Relaxed structures from a DFT study of a free-standing 0.67 nm thick (110) film of W (Im-3m); 3 atomic layers, with 7 O atoms/nm² adsorbed in an ordered layer on the top face

They can include metastable forms, forms that only their symmetry keeps from distorting, and reference structures, such as a clean host or a free molecule. Many lattices were held, and may come from another functional.

A film (1 O and 6 W atoms), relaxed in PBEsol:
7
Lattice="1.8318 2.5906 0 -3.6637 2.5906 0 0 0 19.5" pbc="T T F"
W -0.91 2.595 7.506
W -3.658 2.596 7.569
W -2.743 3.89 9.64
W -1.827 1.299 9.719
W -0.912 2.595 11.793
W -3.659 2.596 12.126
O 0.004 0.021 13.857

A film (1 O and 6 W atoms), relaxed in PBEsol:
7
Lattice="1.8318 2.5906 0 -3.6637 2.5906 0 0 0 19.5" pbc="T T F"
W -3.474 2.535 7.638
W -0.733 2.539 7.656
W -1.669 1.261 9.797
W -2.584 3.85 9.812
W -3.526 2.574 11.938
W -0.823 2.605 12.049
O -1.125 0.877 13.203

A film (1 O and 6 W atoms), relaxed in r2SCAN:
7
Lattice="1.8318 2.5906 0 -3.6637 2.5906 0 0 0 19.5" pbc="T T F"
W -0.978 2.598 7.537
W 1.779 2.592 7.549
W 0.885 1.281 9.711
W -0.031 3.872 9.733
W -0.929 2.563 11.876
W -1.794 5.118 11.989
O 0.337 1.669 13.148
